Relaxed surfaces of PrRuGe2 (Cmcm)

Miller indices refer to the conventional cell with roughly a = 4.4 Å, b = 16.9 Å, c = 4.3 Å. A slab's termination, or an adsorbate's site, needn't be the most stable one. Unless it was free, the lattice is the bulk crystal's, which may come from another functional.

A (110) slab (12 Ge, 6 Pr and 6 Ru atoms), relaxed in r2SCAN with the first 8 atoms held:
24
Lattice="4.3578 0 0 0 8.8485 0 0 0 27.3505" pbc="T T F"
Pr 1.089 8.149 12.012
Ge 3.268 5.773 12.617
Ru 1.089 4.625 12.909
Ge 1.089 2.313 13.498
Ge 3.268 0.919 13.853
Ru 3.268 7.456 14.441
Ge 1.089 6.308 14.734
Pr 3.268 3.932 15.339
Ge 3.268 4.375 7.935
Pr 1.089 7.045 8.047
Ru 1.089 3.877 8.774
Ge 1.089 1.415 9.027
Ge 3.268 8.736 9.665
Ru 3.268 6.171 9.79
Ge 1.089 5.294 10.655
Pr 3.268 2.846 11.075
Pr 1.089 0.387 16.275
Ge 3.268 6.787 16.696
Ru 1.089 5.91 17.561
Ge 1.089 3.345 17.686
Ge 3.268 1.818 18.324
Ru 3.268 8.204 18.577
Pr 3.268 5.036 19.303
Ge 1.089 7.706 19.416

A (131) slab (16 Ge, 8 Pr and 8 Ru atoms), relaxed in r2SCAN with the first 16 atoms held:
32
Lattice="6.1692 0 0 1.5328 9.7435 0 0 0 25.2955" pbc="T T F"
Ru 2.321 2.983 10.495
Ge 3.861 7.081 10.953
Pr 5.406 4.102 11.098
Ge 0.782 1.208 11.289
Ge 3.867 1.212 11.291
Pr 6.945 8.061 11.482
Ge 2.321 5.083 11.628
Ru 3.861 9.18 12.086
Ru 5.412 1.518 13.209
Ge 6.951 5.616 13.668
Pr 2.328 2.637 13.813
Ge 2.321 9.49 14.006
Ge 5.406 9.487 14.004
Pr 3.867 6.596 14.197
Ge 5.412 3.618 14.342
Ru 6.951 7.716 14.801
Ge 3.184 2.438 8.062
Ru 4.923 4.034 8.381
Ge 6.772 8.481 8.415
Pr 2.021 5.504 8.545
Ge 0.645 2.588 8.657
Ge 5.143 6.456 8.772
Pr 3.578 9.396 8.848
Ru 4.943 1.082 9.121
Ru 4.33 9.617 16.175
Pr 5.695 1.302 16.448
Ge 4.13 4.242 16.523
Ge 2.459 8.11 16.639
Pr 1.083 5.194 16.75
Ge 2.5 2.217 16.88
Ru 4.35 6.665 16.915
Ge 6.089 8.261 17.233

A (001) slab (12 Ge, 6 Pr and 6 Ru atoms), relaxed in r2SCAN with the first 8 atoms held:
24
Lattice="4.3668 0 0 2.1834 8.5749 0 0 0 26.4546" pbc="T T F"
Pr 4.367 1.833 12.138
Ge 2.183 4.289 12.138
Ru 4.367 5.47 12.138
Ge 4.367 7.856 12.138
Ge 2.183 0.719 14.317
Ru 2.183 3.105 14.317
Ge 4.367 4.285 14.317
Pr 2.183 6.741 14.317
Ge 2.184 4.364 7.685
Ru 4.367 5.504 7.783
Ge 4.366 7.937 7.88
Pr 4.366 1.849 8.016
Ru 2.182 3.104 9.938
Ge 4.365 4.354 9.916
Pr 2.182 6.722 9.929
Ge 2.182 0.687 10.011
Ge 4.368 7.888 16.444
Pr 4.368 1.853 16.526
Ge 2.185 4.221 16.538
Ru 4.369 5.47 16.516
Pr 2.184 6.726 18.438
Ge 2.184 0.638 18.574
Ru 2.183 3.071 18.672
Ge 4.366 4.211 18.769

A (021) slab (24 Ge, 12 Pr and 12 Ru atoms), relaxed in r2SCAN with the first 20 atoms held:
48
Lattice="8.7336 0 0 2.1834 9.6187 0 0 0 27.2147" pbc="T T F"
Pr 2.183 8.785 11.665
Pr 6.55 8.785 11.665
Pr 2.183 4.529 11.946
Pr 6.55 4.529 11.946
Ge 2.183 1.356 12.778
Ge 6.55 1.356 12.778
Ge 4.367 6.805 13.103
Ge 8.734 6.805 13.103
Ru 4.367 2.408 13.312
Ru 8.734 2.408 13.312
Ru 4.367 8.932 14.183
Ru 8.734 8.932 14.183
Ge 4.367 4.535 14.393
Ge 8.734 4.535 14.393
Ge 4.367 0.365 14.718
Ge 8.734 0.365 14.718
Pr 2.183 6.811 15.55
Pr 6.55 6.811 15.55
Pr 2.183 2.555 15.831
Pr 6.55 2.555 15.831
Pr 8.708 1.061 8.167
Pr 6.442 6.443 8.454
Pr 2.085 6.469 8.452
Ge 1.893 3.421 8.799
Ge 6.206 3.384 8.775
Ru 8.399 4.299 9.344
Ru 4.044 4.364 9.345
Ge 4.343 8.786 9.257
Ge 8.689 8.767 9.262
Ru 2.461 1.432 10.229
Ru 6.83 1.448 10.226
Ge 8.662 6.445 10.564
Ge 4.282 6.476 10.568
Ge 4.585 2.42 10.821
Ge 8.98 2.403 10.9
Ge 4.392 9.166 16.582
Ge 8.72 9.186 16.575
Ge 4.258 4.869 17.04
Ge 8.825 4.862 17.003
Ru 8.739 0.104 17.45
Ru 4.374 0.179 17.489
Ru 4.395 7.204 17.947
Ru 8.7 7.216 17.925
Ge 8.555 2.396 18.194
Ge 4.554 2.496 18.19
Ge 2.178 7.455 18.732
Ge 6.55 7.729 18.884
Pr 6.585 4.688 19.068
